Relaxed structures: AgZn2AlTe4

In AgZn2AlTe4, every Zn atom was replaced by Ca, Co, Ni or Cu. Each began in the structure of AgZn2AlTe4, and the atoms and the lattice relaxed within its symmetry.

AgZn2AlTe4 (I-42m), relaxed in PBEsol (our DFT code):
{"group": "I-42m", "cell": {"a": 6.166, "c": 12.156}, "sites": [["Ag", "2a", 0, 0, 0], ["Al", "2b", 0, 0, 0.5], ["Te", "8i", 0.2428, 0.2428, 0.6279], ["Zn", "4d", 0, 0.5, 0.25]]}

AgZn2AlTe4 (I-42m), relaxed in r2SCAN+rVV10 (our DFT code):
{"group": "I-42m", "cell": {"a": 6.197, "c": 12.152}, "sites": [["Ag", "2a", 0, 0, 0], ["Al", "2b", 0, 0, 0.5], ["Te", "8i", 0.2407, 0.2407, 0.6281], ["Zn", "4d", 0, 0.5, 0.25]]}

AgZn2AlTe4 (I-42m), relaxed in HSE06 (our DFT code):
{"group": "I-42m", "cell": {"a": 6.255, "c": 12.23}, "sites": [["Ag", "2a", 0, 0, 0], ["Al", "2b", 0, 0, 0.5], ["Te", "8i", 0.2391, 0.2391, 0.6274], ["Zn", "4d", 0, 0.5, 0.25]]}

AgZn2AlTe4 (I-42m), relaxed in LDA (SIESTA):
{"group": "I-42m", "cell": {"a": 6.151, "c": 12.104}, "sites": [["Ag", "2a", 0, 0, 0], ["Al", "2b", 0, 0, 0.5], ["Te", "8i", 0.2429, 0.2429, 0.6275], ["Zn", "4d", 0, 0.5, 0.25]]}

AgCa2AlTe4 (I-42m), relaxed in PBEsol (our DFT code):
{"group": "I-42m", "cell": {"a": 6.519, "c": 13.546}, "sites": [["Ag", "2a", 0, 0, 0], ["Al", "2b", 0, 0, 0.5], ["Ca", "4d", 0, 0.5, 0.25], ["Te", "8i", 0.2381, 0.2381, 0.6067]]}

AgCa2AlTe4 (I-42m), relaxed in r2SCAN+rVV10 (our DFT code):
{"group": "I-42m", "cell": {"a": 6.586, "c": 13.511}, "sites": [["Ag", "2a", 0, 0, 0], ["Al", "2b", 0, 0, 0.5], ["Ca", "4d", 0, 0.5, 0.25], ["Te", "8i", 0.2353, 0.2353, 0.6072]]}

AgCa2AlTe4 (I-42m), relaxed in HSE06 (our DFT code):
{"group": "I-42m", "cell": {"a": 6.674, "c": 13.464}, "sites": [["Ag", "2a", 0, 0, 0], ["Al", "2b", 0, 0, 0.5], ["Ca", "4d", 0, 0.5, 0.25], ["Te", "8i", 0.2331, 0.2331, 0.6072]]}

AgCa2AlTe4 (I-42m), relaxed in LDA (SIESTA):
{"group": "I-42m", "cell": {"a": 6.472, "c": 13.368}, "sites": [["Ag", "2a", 0, 0, 0], ["Al", "2b", 0, 0, 0.5], ["Ca", "4d", 0, 0.5, 0.25], ["Te", "8i", 0.2388, 0.2388, 0.6078]]}

AgCo2AlTe4 (I-42m), not the ground state, relaxed in PBEsol (our DFT code) (doubtful):
{"group": "I-42m", "cell": {"a": 5.94, "c": 11.533}, "sites": [["Ag", "2a", 0, 0, 0], ["Al", "2b", 0, 0, 0.5], ["Co", "4d", 0, 0.5, 0.25], ["Te", "8i", 0.2458, 0.2458, 0.6444]]}

AgCo2AlTe4 (I-42m), not the ground state, relaxed in r2SCAN+rVV10 (our DFT code) (doubtful):
{"group": "I-42m", "cell": {"a": 5.993, "c": 11.49}, "sites": [["Ag", "2a", 0, 0, 0], ["Al", "2b", 0, 0, 0.5], ["Co", "4d", 0, 0.5, 0.25], ["Te", "8i", 0.2435, 0.2435, 0.6435]]}

AgCo2AlTe4 (I-42m), not the ground state, relaxed in HSE06 (our DFT code) (doubtful):
{"group": "I-42m", "cell": {"a": 6.3, "c": 10.528}, "sites": [["Ag", "2a", 0, 0, 0], ["Al", "2b", 0, 0, 0.5], ["Co", "4d", 0, 0.5, 0.25], ["Te", "8i", 0.2406, 0.2406, 0.6498]]}

AgCo2AlTe4 (I-42m), not the ground state, relaxed in LDA (SIESTA) (doubtful):
{"group": "I-42m", "cell": {"a": 5.942, "c": 11.437}, "sites": [["Ag", "2a", 0, 0, 0], ["Al", "2b", 0, 0, 0.5], ["Co", "4d", 0, 0.5, 0.25], ["Te", "8i", 0.2456, 0.2456, 0.6443]]}

AgNi2AlTe4 (I-42m), relaxed in PBEsol (our DFT code):
{"group": "I-42m", "cell": {"a": 5.922, "c": 11.747}, "sites": [["Ag", "2a", 0, 0, 0], ["Al", "2b", 0, 0, 0.5], ["Ni", "4d", 0, 0.5, 0.25], ["Te", "8i", 0.2458, 0.2458, 0.6415]]}

AgNi2AlTe4 (I-42m), relaxed in r2SCAN+rVV10 (our DFT code):
{"group": "I-42m", "cell": {"a": 5.972, "c": 11.69}, "sites": [["Ag", "2a", 0, 0, 0], ["Al", "2b", 0, 0, 0.5], ["Ni", "4d", 0, 0.5, 0.25], ["Te", "8i", 0.2436, 0.2436, 0.6409]]}

AgNi2AlTe4 (I-42m), relaxed in LDA (SIESTA):
{"group": "I-42m", "cell": {"a": 5.919, "c": 11.632}, "sites": [["Ag", "2a", 0, 0, 0], ["Al", "2b", 0, 0, 0.5], ["Ni", "4d", 0, 0.5, 0.25], ["Te", "8i", 0.2456, 0.2456, 0.6416]]}

AgCu2AlTe4 (I-42m), relaxed in PBEsol (our DFT code):
{"group": "I-42m", "cell": {"a": 6.021, "c": 11.868}, "sites": [["Ag", "2a", 0, 0, 0], ["Al", "2b", 0, 0, 0.5], ["Cu", "4d", 0, 0.5, 0.25], ["Te", "8i", 0.245, 0.245, 0.6351]]}

AgCu2AlTe4 (I-42m), relaxed in r2SCAN+rVV10 (our DFT code):
{"group": "I-42m", "cell": {"a": 6.06, "c": 11.865}, "sites": [["Ag", "2a", 0, 0, 0], ["Al", "2b", 0, 0, 0.5], ["Cu", "4d", 0, 0.5, 0.25], ["Te", "8i", 0.243, 0.243, 0.6345]]}

AgCu2AlTe4 (I-42m), relaxed in HSE06 (our DFT code):
{"group": "I-42m", "cell": {"a": 6.16, "c": 11.742}, "sites": [["Ag", "2a", 0, 0, 0], ["Al", "2b", 0, 0, 0.5], ["Cu", "4d", 0, 0.5, 0.25], ["Te", "8i", 0.2415, 0.2415, 0.6337]]}

AgCu2AlTe4 (I-42m), relaxed in LDA (SIESTA):
{"group": "I-42m", "cell": {"a": 6.025, "c": 11.769}, "sites": [["Ag", "2a", 0, 0, 0], ["Al", "2b", 0, 0, 0.5], ["Cu", "4d", 0, 0.5, 0.25], ["Te", "8i", 0.2447, 0.2447, 0.6345]]}

AgNi2AlTe4 (I-42m), held on the lattice of AgZn2AlTe4, relaxed in r2SCAN (our DFT code):
{"group": "I-42m", "cell": {"a": 6.231, "c": 12.214}, "sites": [["Ag", "2a", 0, 0, 0], ["Al", "2b", 0, 0, 0.5], ["Ni", "4d", 0, 0.5, 0.25], ["Te", "8i", 0.2412, 0.2412, 0.6412]]}

AgNi2AlTe4 (I-42m), held on the lattice of AgZn2AlTe4, relaxed in PBEsol (our DFT code):
{"group": "I-42m", "cell": {"a": 6.166, "c": 12.156}, "sites": [["Ag", "2a", 0, 0, 0], ["Al", "2b", 0, 0, 0.5], ["Ni", "4d", 0, 0.5, 0.25], ["Te", "8i", 0.2448, 0.2448, 0.6426]]}

AgNi2AlTe4 (I-42m), held on the lattice of AgZn2AlTe4, relaxed in r2SCAN+rVV10 (our DFT code):
{"group": "I-42m", "cell": {"a": 6.197, "c": 12.153}, "sites": [["Ag", "2a", 0, 0, 0], ["Al", "2b", 0, 0, 0.5], ["Ni", "4d", 0, 0.5, 0.25], ["Te", "8i", 0.242, 0.242, 0.6413]]}

AgNi2AlTe4 (I-42m), held on the lattice of AgZn2AlTe4, relaxed in HSE06 (our DFT code):
{"group": "I-42m", "cell": {"a": 6.255, "c": 12.23}, "sites": [["Ag", "2a", 0, 0, 0], ["Al", "2b", 0, 0, 0.5], ["Ni", "4d", 0, 0.5, 0.25], ["Te", "8i", 0.2385, 0.2385, 0.6464]]}

AgNi2AlTe4 (I-42m), held on the lattice of AgZn2AlTe4, relaxed in LDA (SIESTA):
{"group": "I-42m", "cell": {"a": 6.151, "c": 12.104}, "sites": [["Ag", "2a", 0, 0, 0], ["Al", "2b", 0, 0, 0.5], ["Ni", "4d", 0, 0.5, 0.25], ["Te", "8i", 0.2456, 0.2456, 0.6428]]}
